Relaxed structures: Fm-3m PtIn2(110) on Pnnm CuSe2(010)

2 cells of PtIn2(110) on 3 of CuSe2(010), with [001] along [101]; the film is strained by +1.4% and −4.0% in the plane and +1.7% along its normal. The learned potential PET-MAD placed the film on the substrate, for up to three pairs of terminations. DFT then relaxed up to 6 Å on each side of the interface, with the rest of the substrate held and the rest of the film rigid, and the same atoms of each slab alone.

The interface (12 Cu, 24 In, 12 Pt and 24 Se atoms), relaxed in r2SCAN+rVV10:
72
Lattice="3.7371 5.006 0 -7.4743 5.006 0 0 0 38.4" pbc="T T F"
Se -3.746 3.913 6.834
Se -0.009 3.913 6.834
Se -3.746 8.919 6.834
Cu -1.877 2.552 7.746
Cu 1.86 2.552 7.746
Cu -1.877 7.558 7.746
Se -0.006 0.889 8.107
Se -3.743 5.895 8.107
Se -0.006 5.895 8.107
Se -1.874 3.469 10.026
Se 1.863 3.469 10.026
Se -1.874 8.475 10.026
Cu -0.006 0.02 10.658
Cu -3.744 5.026 10.658
Cu -0.006 5.026 10.658
Se -1.872 1.563 11.388
Se -5.609 6.569 11.388
Se -1.872 6.569 11.388
Se -3.754 4.094 13.075
Se -3.788 9.094 13.124
Se 0.063 4.111 13.195
Cu -5.605 7.461 13.65
Cu -1.884 7.523 13.724
Cu -1.88 2.581 13.788
Se -0.047 1.017 14.498
Se -3.764 6.011 14.493
Se 0.049 6.001 14.607
Se -2.166 8.333 16.087
Se -1.702 3.581 16.195
Cu -3.846 4.505 16.399
Cu -0.046 0.037 16.699
Cu 0.05 5.156 17.008
Se -1.764 1.677 17.642
Se 1.845 3.655 17.845
Se -5.458 5.435 17.891
Se -1.818 6.251 18.136
Pt -1.737 2.246 20.125
In 0.956 2.389 20.093
In 3.006 4.703 20.1
In -2.695 4.8 20.154
Pt -5.474 4.857 20.248
In -0.726 7.346 20.215
In -0.801 3.473 22.419
Pt 1.99 3.532 22.357
Pt -1.731 6.043 22.424
In 1.042 6.08 22.429
In -4.494 6.01 22.48
In -2.688 8.602 22.458
Pt -1.734 2.276 24.716
In 1.032 2.354 24.698
In 2.958 4.725 24.697
Pt -5.478 4.798 24.746
In -2.7 4.838 24.723
In -0.77 7.243 24.718
In -0.777 3.499 27.004
Pt 2 3.54 27.005
In -4.514 6.002 27.004
Pt -1.737 6.043 27.005
In 1.037 6.084 27.004
In -2.7 8.587 27.004
Pt -1.739 2.291 29.303
In 1.029 2.324 29.278
Pt -5.476 4.794 29.303
In -2.708 4.827 29.278
In 2.968 4.761 29.277
In -0.769 7.264 29.277
Pt 2.002 3.542 31.484
Pt -1.736 6.045 31.484
In -0.746 3.514 31.628
In -4.483 6.017 31.628
In 1.009 6.073 31.63
In -2.728 8.576 31.63

The strained slab of Fm-3m PtIn2(110) alone (24 In and 12 Pt atoms), relaxed in r2SCAN+rVV10:
36
Lattice="3.7371 5.006 0 -7.4743 5.006 0 0 0 25.6" pbc="T T F"
In 1 2.351 6.992
In 2.958 4.765 6.993
In -2.737 4.854 6.992
In -0.779 7.268 6.993
Pt -1.758 2.307 7.184
Pt -5.495 4.809 7.184
Pt 1.979 3.558 9.317
Pt -1.758 6.061 9.317
In -0.796 3.514 9.4
In -4.533 6.016 9.4
In 1.017 6.105 9.4
In -2.72 8.608 9.4
Pt -1.758 2.306 11.663
In 1.018 2.363 11.654
Pt -5.495 4.809 11.663
In 2.939 4.752 11.654
In -2.719 4.866 11.654
In -0.798 7.255 11.654
In -0.797 3.516 13.938
Pt 1.98 3.557 13.94
In -4.534 6.019 13.938
Pt -1.757 6.06 13.94
In 1.017 6.101 13.939
In -2.72 8.604 13.939
Pt -1.759 2.308 16.238
In 1.009 2.341 16.212
Pt -5.496 4.811 16.238
In -2.728 4.844 16.212
In 2.948 4.778 16.212
In -0.789 7.281 16.212
Pt 1.982 3.559 18.419
Pt -1.756 6.062 18.419
In -0.766 3.531 18.563
In -4.503 6.034 18.563
In 0.989 6.09 18.565
In -2.748 8.593 18.565
